Relaxed structures: Cu3Sb with Co on 4 of 18 Cu sites

The cell and atoms relaxed within their starting symmetry. The learned potential PET-MAD chose the sites of any additives.

The crystal (Co4Cu14Sb6), relaxed in r2SCAN:
{"group": "P-1", "cell": {"a": 6.512, "b": 6.914, "c": 8.464, "alpha": 78.78, "beta": 83.69, "gamma": 65.9}, "sites": [["Co", "2i", 0.1925, 0.5218, 0.4649], ["Co", "2i", 0.343, 0.2127, 0.3071], ["Cu", "2i", 0.0156, 0.8683, 0.6354], ["Cu", "2i", 0.1333, 0.1889, 0.0627], ["Cu", "2i", 0.1493, 0.8047, 0.1978], ["Cu", "2i", 0.1862, 0.15, 0.5966], ["Cu", "2i", 0.3143, 0.4667, 0.0307], ["Cu", "2i", 0.4708, 0.507, 0.7374], ["Cu", "2i", 0.4899, 0.1258, 0.8661], ["Sb", "2i", 0.0535, 0.4747, 0.7691], ["Sb", "2i", 0.2788, 0.8614, 0.8831], ["Sb", "2i", 0.3949, 0.8022, 0.448]]}
